Relaxed structures: amorphous In8Ga5Te87

A learned potential made each cell by melting and quenching, and DFT then relaxed it at 0 K.

A cell of the glass, with its volume free (Ga5In9Te90), relaxed in r2SCAN+rVV10:
104
Lattice="15.6311 0 0 0 15.6311 0 0 0 15.6311" pbc="T T T"
Te 3.452 7.291 0.004
Te 1.322 3.612 0.207
Te 3.773 13.418 0.328
Te 11.829 15.03 0.495
Te 2.624 1.122 0.554
Te 11.811 8.311 0.694
Te 7.794 8.883 1.141
Te 5.836 3.699 1.444
In 14.485 2.331 1.707
In 3.288 5.06 1.707
Te 3.985 9.488 1.708
Te 13.151 4.839 1.83
Te 9.935 12.795 1.898
Te 6.714 15.284 2.012
Te 0.599 0.084 2.165
Te 15.519 7.855 2.419
Te 13.609 11.301 2.772
Te 0.938 12.054 2.987
Te 3.858 12.63 3.008
Te 9.666 6.068 3.133
Ga 1.782 9.5 3.078
Ga 5.575 1.657 3.193
Te 10.264 1.76 3.433
Te 7.116 11.105 3.725
Te 13.309 14.251 3.655
In 9.387 14.768 3.884
Te 0.228 4.571 4.195
Te 12.861 1.47 4.298
Te 3.317 1.148 4.44
Te 6.852 3.559 4.531
Te 2.83 5.717 4.455
Te 11.385 4.991 5.042
Ga 8.486 7.509 5.023
Te 9.329 10.011 4.988
Te 6.872 14.324 5.11
Te 5.842 7.235 5.17
Te 14.787 7.734 5.271
In 5.261 10.027 5.538
Te 11.308 13.361 5.458
In 4.284 3.524 5.697
Te 2.483 9.278 5.709
Te 13.94 10.354 5.684
In 0.921 11.724 5.915
Te 0.333 2.591 6.123
Te 11.75 7.304 6.515
Te 3.55 12.963 6.679
Te 6.893 0.664 7.161
Te 3.308 0.173 7.385
Te 9.11 6.653 7.478
Te 9.605 0.954 7.665
Te 13.89 3.463 7.822
Te 5.696 6.286 7.994
Te 6.484 10.633 8.092
Te 10.268 13.93 8.239
Te 13.102 0.922 8.265
Te 15.53 13.11 8.322
Te 3.491 3.062 8.357
Te 10.672 10.414 8.462
Ga 8.475 8.969 8.643
Te 1.364 5.639 8.949
Te 2.113 9.508 9.161
In 4.819 8.678 9.251
Te 14.689 7.14 9.354
In 2.619 12.422 9.403
Te 5.947 2.599 9.8
Te 14.098 11.175 9.79
Te 2.631 15.383 10.193
Te 14.692 0.306 10.573
Te 8.817 14.368 10.806
Te 11.456 9.36 10.926
Te 5.254 14.793 10.942
Te 5.806 5.248 10.996
Te 11.793 3.959 11.277
Te 8.687 5.145 11.291
Te 8.37 8.297 11.252
Te 8.8 2.266 11.384
Te 2.37 5.594 11.508
Te 14.911 2.881 11.559
Te 13.568 6.211 11.651
Te 4.418 12.249 11.661
Te 5.592 8.306 11.913
Te 8.131 11.961 11.923
Te 2.112 2.847 12.006
Te 1.773 9.169 11.967
Te 0.131 11.428 12.022
Te 10.58 11.137 12.949
Te 10.595 14.991 13.493
Te 2.064 15.626 13.562
Ga 8.939 1.408 13.887
In 11.997 3.543 14.129
Te 10.68 6.912 14.221
Te 5.074 2.685 14.412
Te 13.58 9.515 14.498
Te 15.549 14.044 14.516
Te 6.571 0.318 14.666
Te 13.644 1.217 14.778
Te 14.102 5.291 14.892
Te 0.553 8.26 15.043
Te 8.589 12.862 15.046
Te 8.007 6.779 15.074
Te 1.67 11.834 15.092
Te 6.557 10.901 15.363
Te 13.174 12.258 15.549
Te 9.661 3.181 15.582

A cell of the glass, with its volume free (Ga5In7Te86), relaxed in r2SCAN+rVV10:
98
Lattice="15.1868 0 0 0 15.1868 0 0 0 15.1868" pbc="T T T"
Te 1.884 0.851 0.14
Te 2.533 8.348 0.164
Te 3.981 4.187 0.775
Te 4.868 6.859 1.108
Te 14.342 10.602 1.065
Te 6.879 11.411 1.175
Te 8.932 6.111 1.342
Te 9.761 11.227 1.319
Te 10.293 14.153 1.36
Te 12.844 7.154 1.531
Te 3.742 12.108 1.625
Te 4.848 14.727 1.696
Te 6.895 2.412 1.803
Te 1.129 4.843 1.868
Te 14.698 13.228 1.889
In 1.342 1.992 2.609
Te 8.992 8.562 2.57
Te 1.13 9.169 2.846
Te 13.666 5.081 3.155
Te 10.926 2.987 3.405
Te 6.799 13.423 3.363
Te 5.413 8.563 3.508
Te 11.801 8.768 3.465
Te 8.727 1.321 3.74
In 9.305 5.2 4.011
Te 14.249 1.358 4.075
In 11.195 13.584 4.06
Te 3.653 2.269 4.29
Te 9.368 11.456 4.514
Te 13.756 12.445 4.504
Te 3.053 7.496 4.572
Te 2.335 13.509 4.641
Te 6.488 4.841 4.709
Te 14.566 9.08 5.324
Te 5.065 10.858 5.447
Ga 0.103 14.55 5.351
Ga 3.713 0.098 5.877
Te 10.473 6.645 6.039
Te 0.168 6.523 6.106
Te 6.284 14.802 6.113
In 6.939 2.375 6.19
Te 2.702 4.077 6.304
Te 10.365 15.126 6.289
Te 3.195 9.293 6.774
Te 13.585 3.555 6.9
Te 6.253 6.208 7.102
Te 7.234 9.732 7.084
Te 8.735 12.094 7.259
Te 12.478 1.153 7.768
Ga 8.777 5.75 7.765
Te 12.991 12.135 7.797
Te 11.833 9.36 7.927
Te 9.061 3.103 7.955
Te 14.846 14.522 7.974
Te 4.532 3.104 8.174
Te 1.826 12.395 8.155
Te 3.194 0.647 8.377
Te 1.615 6.432 8.579
Te 12.582 5.224 8.883
Te 15.175 10.495 9.319
Te 9.201 9.345 9.361
Te 5.454 12.001 9.504
Te 8.171 0.009 9.972
Te 9.214 6.688 10.171
Te 7.392 2.671 10.411
In 14.94 5.138 10.421
Te 13.053 8.437 10.364
Ga 2.985 12.055 10.5
Te 11.668 13.381 10.458
Te 0.884 2.545 10.903
Te 5.647 5.709 11.079
Te 2.126 9.621 11.088
Te 6.519 9.947 11.124
Te 11.28 2.083 11.245
Te 5.758 14.499 11.295
Te 14.097 13.688 11.785
Te 3.007 5.965 12.03
In 13.821 1.333 12.138
Te 11.264 4.557 12.43
Te 11.834 9.898 12.389
Te 2.75 13.877 12.358
Te 8.644 11.93 12.546
Te 10.205 14.374 12.814
Te 5.863 1.833 12.923
Te 14.886 6.397 13.003
Te 2.514 3.39 13.321
Te 7.08 5.79 13.43
Te 4.566 9.358 13.464
Te 7.922 8.448 13.676
Te 0.645 10.338 13.72
Te 10.701 7.922 13.94
Te 6.619 13.101 13.999
In 3.163 11.762 14.121
Te 8.154 2.159 14.514
Ga 0.27 4.351 14.508
Te 12.384 13.797 14.605
Te 13.919 2.216 14.911
Te 11.432 3.696 15.056

A cell of the glass, with its volume free (Ga5In9Te89), relaxed in r2SCAN+rVV10:
103
Lattice="15.4766 0 0 0 15.4766 0 0 0 15.4766" pbc="T T T"
Te 13.822 11.106 0.075
Ga 9.464 7.078 0.476
Te 1.242 14.178 0.461
Te 9.714 1.749 1.147
Te 11.069 5.146 1.347
Te 8.514 14.688 1.377
Te 2.516 11.638 1.532
Te 12.649 0.094 1.709
Te 6.53 11.703 1.734
Te 11.641 11.704 1.825
Te 4.073 15.055 1.854
In 13.473 6.789 1.991
Ga 5.802 7.03 1.973
Te 3.22 7.521 2.007
Te 0.124 10.296 2.113
In 5.556 3.1 2.265
Te 13.843 2.44 2.553
Te 2.702 3.146 2.696
Te 9.441 8.48 2.723
Te 6.822 9.279 3.216
Te 6.319 0.585 3.32
Te 14.055 13.639 3.295
Ga 2.132 5.631 3.456
Te 12.686 9.063 3.528
In 9.438 5.373 3.689
Te 6.537 5.255 3.851
Te 15.021 5.458 3.898
Te 9.634 2.329 4.02
Te 0.902 14.855 4.172
Te 3.382 10.47 4.591
Te 10.275 14.317 4.693
Te 12.316 2.747 4.91
Te 7.097 12.403 5.229
Te 4.014 13.169 5.166
Te 9.904 11.636 5.275
Te 14.778 9.076 5.429
In 2.547 2.919 5.599
Te 3.18 5.693 5.977
Te 10.891 5.784 6.05
Te 13.682 11.943 6.139
Te 12.666 14.778 6.115
Te 4.584 1.147 6.46
Te 7.21 7.854 6.468
Te 9.988 8.357 6.647
Te 15.429 2.629 6.663
Te 0.4 15.378 6.842
Te 3.871 9.319 7.1
Te 7.524 14.29 7.26
Te 8.514 2.079 7.515
Te 13.061 8.316 7.496
Te 6.242 3.607 7.556
Te 1.026 6.139 7.772
In 3.851 12.809 7.955
Te 1.381 9.192 8.247
Te 6.578 11.868 8.396
Te 7.565 6.054 8.588
Te 11.73 0.117 8.738
Te 13.26 10.841 8.759
Te 1.323 12.24 8.94
Te 3.606 0.094 8.966
Te 11.959 3.003 9.285
Te 5.002 6.478 9.951
Te 8.139 0.534 10.143
Te 11.827 6.115 10.132
Te 2.508 3.85 10.157
Te 9.608 9.581 10.193
Te 5.924 9.152 10.433
Te 14.578 6.222 10.522
Te 12.806 13.315 10.793
Te 0.753 1.783 10.925
In 5.429 0.956 11.077
Te 6.654 12.231 11.214
In 9.875 2.535 11.254
In 14.079 3.52 11.293
Te 9.473 12.243 11.261
Te 2.874 13.456 11.328
Te 3.306 9.884 11.404
Te 2.479 7.2 11.499
Te 8.583 4.821 12.029
Te 4.538 3.452 12.138
Te 12.943 10.898 12.272
Te 8.392 8.519 12.426
Ga 11.027 5.57 12.629
Te 14.084 15.064 12.71
Te 0.189 10.542 12.875
Te 8.533 14.833 12.943
In 0.744 13.309 13.232
Te 4.912 14.589 13.208
Te 10.692 1.038 13.484
Te 12.661 3.789 13.721
Te 10.85 7.982 13.849
Te 2.335 2.411 14.226
Te 2.868 6.692 14.284
Te 3.277 10.803 14.293
Te 0.499 5.274 14.558
Te 5.387 8.974 14.668
Te 7.642 10.732 14.844
Te 14.338 7.483 14.912
Te 6.221 2.664 15.025
Ga 4.332 0.871 15.074
Te 15.406 1.216 15.18
Te 10.228 13.035 15.241
Te 7.09 6.28 15.269

A cell of the glass, with its volume free (Ga5In7Te85), relaxed in r2SCAN+rVV10:
97
Lattice="15.034 0 0 0 15.034 0 0 0 15.034" pbc="T T T"
Te 3.812 2.761 0.32
Te 7.802 12.863 0.434
Te 4.375 5.523 0.836
Te 11.376 4.004 0.893
Te 1.954 10.136 0.877
In 7.167 10.125 0.987
Te 6.941 2.277 1.22
Ga 0.641 5.259 1.194
In 14.594 11.768 1.229
Te 0.204 14.51 1.299
Te 10.824 0.513 1.637
Te 13.293 8.26 1.743
Te 10.713 12.726 1.724
Te 7.301 4.826 2.413
Te 3.237 12.313 2.446
Te 9.366 9.164 2.581
Te 5.087 8.855 2.735
Te 2.346 2.138 2.759
Te 13.569 4.946 2.857
Te 2.574 5.836 2.911
Te 6.152 13.817 2.984
Te 8.147 0.818 3.324
Te 0.451 8.915 3.472
Te 13.294 2.226 3.694
Te 9.606 3.873 3.719
Te 14.169 11.356 4.033
Te 7.073 7.504 4.49
Te 3.578 10.355 4.523
Te 4.449 2.559 4.613
Te 9.517 10.993 4.704
Te 11.032 6.487 4.828
Te 13.03 14.28 5.037
Te 4.523 14.886 5.138
Te 0.594 2.238 5.167
Te 10.319 14.465 5.755
Te 0.768 5.268 5.86
Te 4.773 6.696 5.933
Te 7.104 11.021 5.969
Te 12.138 8.703 6.255
Te 8.857 6.02 6.58
Te 6.909 2.778 6.793
Te 6.984 0.025 7.1
Te 0.476 11.635 7.09
Te 1.025 7.915 7.321
Ga 14.279 13.906 7.406
Te 10.649 1.633 7.54
Te 2.788 4.394 7.752
Te 13.397 4.422 7.797
Te 1.225 0.609 7.875
Te 11.475 11.431 8.043
Te 6.165 6.538 8.344
In 13.429 7.243 8.281
In 6.939 9.356 8.274
Te 4.057 10.201 8.346
Te 4.86 12.898 8.442
Te 9.842 7.882 8.62
Te 5.111 2.641 9.154
Te 8.886 0.349 9.275
Ga 2.071 6.531 9.279
Te 12.437 13.773 9.332
In 0.68 3.199 9.584
Te 0.642 10.603 9.722
Te 11.518 3.772 9.851
Te 2.501 14.32 10.015
Te 3.972 7.987 10.528
Te 11.238 10.064 10.544
Te 7.791 10.768 10.663
Te 8.496 6.501 10.816
Te 13.612 1.657 10.882
Te 7.273 2.643 10.979
Te 13.1 7.811 11.051
Te 0.493 5.662 11.208
In 14.26 12.487 11.226
Te 3.077 2.355 11.352
Te 5.572 13.892 11.383
Te 3.526 5.074 12.12
Te 0.461 14.903 12.115
In 11.163 5.68 12.197
Ga 8.021 8.663 12.278
Te 5.461 11.245 12.282
Te 10.839 1.299 12.445
Te 2.033 8.816 12.359
Te 9.904 13.715 12.549
Te 6.302 4.728 12.763
Te 2.59 11.627 13.448
Te 10.121 9.512 13.52
Te 9.335 3.3 13.744
Te 13.21 4.207 13.74
Te 13.39 11.197 13.679
Te 6.089 8.413 14.008
Te 5.835 14.61 14.155
Ga 11.721 13.107 14.313
Te 1.017 3.282 14.571
Te 13.084 0.379 14.767
Te 10.618 7.127 14.799
Te 0.045 7.503 14.797
Te 3.055 14.263 14.907

A cell of the glass, with its volume free (Ga5In9Te89), relaxed in r2SCAN+rVV10:
103
Lattice="15.5137 0 0 0 15.5137 0 0 0 15.5137" pbc="T T T"
Te 14.887 0.602 0.121
Te 12.457 10.002 0.091
Te 6.543 3.092 0.253
Te 7.128 5.704 0.931
Te 14.503 6.517 0.933
Te 3.198 15.133 0.986
Te 13.096 2.63 1.062
Te 2.063 3.105 1.08
In 15.314 9.232 1.15
Te 13.19 13.886 1.115
Te 3.212 6.738 1.502
Te 1.611 12.959 1.511
Te 10.289 12.762 1.644
Te 9.206 15.312 1.707
Te 5.811 12.316 1.922
Ga 1.048 5.311 2.073
Te 10.697 8.81 2.083
Te 2.57 9.245 2.461
Te 11.069 4.717 2.559
Te 5.249 14.903 2.821
Te 4.006 2.953 3.177
Te 6.652 8.436 3.348
Te 14.367 10.945 3.306
Te 8.139 11.903 3.456
In 13.318 6.116 3.565
Te 12.516 15.079 3.625
Te 14.095 2.098 3.664
Te 5.175 5.611 3.768
Ga 12.038 9.863 4.067
Te 7.925 2.468 4.161
Te 8.996 7.433 4.419
Te 8.178 14.715 4.357
Te 0.082 4.699 4.455
Te 10.592 2.949 4.646
Te 2.561 12.176 4.855
Te 1.186 14.566 4.937
Te 2.239 8.278 5.164
Te 2.491 2.333 5.57
In 15.283 9.495 5.567
Te 10.739 11.513 5.64
Te 14.09 13.839 5.612
Te 12.837 7.913 5.715
Te 6.057 10.162 5.812
Te 6.46 4.152 5.852
In 8.794 9.576 6.299
Te 4.573 0.323 6.459
Te 13.664 1.665 6.889
Te 12.555 4.253 7.231
Te 3.226 5.28 7.166
Te 6.982 14.254 7.426
Te 2.743 11.804 7.637
Te 15.281 11.398 7.672
Te 10.938 14.443 7.874
Te 0.596 2.329 7.992
Te 9.331 5.974 8.098
Te 2.087 7.589 8.178
Te 5.82 11.869 8.196
Te 9.592 1.362 8.377
Te 14.711 5.535 8.542
Te 8.901 8.572 8.939
Te 3.729 0.473 9.087
Te 4.385 8.948 9.171
Te 1.097 15.007 9.277
Te 12.037 9.419 9.363
Te 6.427 2.798 9.477
Te 2.967 3.801 9.626
Te 12.976 14.329 9.699
Te 14.833 9.809 10.072
In 12.855 6.79 10.232
Te 5.746 6.729 10.435
In 7.693 0.431 10.561
In 10.84 2.632 10.629
Te 10.332 5.514 10.766
Te 8.676 13.256 10.897
Te 1.208 5.3 11.076
Te 1.626 12.974 11.158
Te 13.37 1.761 11.306
Te 2.946 9.518 11.566
Te 6.92 4.238 11.807
In 11.549 13.169 11.872
Te 10.609 10.144 11.953
Te 5.317 14.814 12.095
Ga 4.348 7.5 12.524
Te 14.297 7.805 12.454
Te 3.331 1.239 12.572
Te 9.099 1.822 12.805
Te 6.426 10.636 12.84
Te 15.456 14.455 12.863
Te 13.654 3.841 13.194
Te 2.802 5.617 13.525
Ga 8.613 13.618 13.533
In 4.77 3.47 13.597
Ga 11.994 8.44 13.554
Te 13.687 12.477 13.706
Te 0.58 2.734 13.878
Te 10.726 15.246 13.891
Te 10.973 6.063 14.118
Te 1.009 9.999 14.125
Te 8.246 6.975 14.182
Te 8.772 11.078 14.341
Te 5.567 8.633 14.568
Te 6.586 14.871 14.567
Te 3.067 11.56 15.091

A cell of the glass, with its volume free (Ga5In7Te85), relaxed in r2SCAN+rVV10:
97
Lattice="15.0823 0 0 0 15.0823 0 0 0 15.0823" pbc="T T T"
Te 3.867 12.808 0.071
Te 0.441 3.773 0.196
Te 6.187 8.904 0.504
Te 10.232 7.667 1.018
Te 7.716 11.23 0.997
Te 9.276 14.171 0.974
Te 1.921 6.864 1.589
Te 10.72 10.39 1.629
Te 13.782 10.386 1.663
Te 7.112 0.707 1.815
Te 12.504 1.614 1.925
Te 3.796 1.383 2.091
Ga 13.354 12.972 2.166
Te 8.872 3.053 2.273
Te 6.524 4.583 2.418
Te 13.153 4.809 2.485
Te 0.615 14.031 2.672
Te 1.578 3.099 2.767
Te 5.595 12.79 2.928
Te 2.014 10.439 3.068
Ga 14.722 1.289 3.293
Te 3.926 6.736 3.451
Te 4.634 9.531 3.457
Te 10.604 5.363 3.63
Te 13.823 7.306 3.732
Te 7.655 7.795 3.74
Te 11.577 13.253 4.139
In 9.253 10.083 4.262
Te 4.21 14.487 4.714
Te 11.294 1.023 4.897
In 2.129 12.545 4.962
Te 5.864 4.04 5.17
Te 7.184 11.917 5.185
Te 7.247 1.553 5.428
Te 13.717 10.276 5.719
Te 14.246 1.737 5.823
Te 10.243 3.766 5.928
Te 1.697 3.131 5.953
Te 14.166 6.025 6.184
Te 7.244 6.747 6.376
Te 8.788 13.864 6.548
Te 10.684 9.242 6.696
In 12.797 12.8 6.788
Te 3.774 11.345 7.086
Te 0.47 13.898 7.109
Te 2.331 7.468 7.264
Te 3.189 1.3 7.539
Te 11.821 5.447 7.531
Te 7.998 9.123 7.794
In 0.226 9.3 7.784
Te 11.419 0.13 7.95
Ga 6.806 1.694 7.994
Te 4.832 3.472 8.211
Te 10.777 11.428 8.656
Te 1.167 5.316 8.822
Te 1.55 11.76 8.77
Te 7.128 12.705 8.788
Te 9.076 2.47 9.031
Te 4.293 8.945 9.079
Te 5.524 14.912 9.37
Te 7.644 6.494 9.597
Te 14.853 2.478 9.683
Te 13.545 8.087 9.754
Ga 12.522 10.403 10.414
Te 4.907 6.613 10.594
Te 11.413 13.816 10.555
Te 14.089 12.466 10.7
Te 5.339 11.198 10.809
Te 7.808 3.976 11.048
Te 12.431 2.389 11.102
Te 5.194 2.936 11.311
Te 1.971 5.974 11.432
Te 8.714 14.799 11.452
Te 1.732 2.286 11.702
Te 7.896 10.625 11.781
Te 1.817 14.617 11.814
In 0.164 8.049 12.049
Te 10.739 6.055 12.184
Te 1.24 10.637 12.573
Te 13.083 4.611 12.687
Te 11.387 10.328 12.841
Te 9.703 1.682 13.15
Te 7.557 8.251 13.154
Te 5.399 14.203 13.304
In 8.016 13.048 13.694
Ga 11.622 7.913 13.882
Te 6.482 2.021 13.96
In 13.899 11.456 13.986
Te 3.563 9.716 14.164
Te 7.057 4.913 14.348
Te 3.377 6.882 14.292
Te 14.077 7.285 14.459
Te 14.092 1.38 14.63
Te 1.384 14.36 14.604
Te 3.83 2.873 14.65
Te 9.786 4.607 14.767
Te 12.415 13.719 14.867
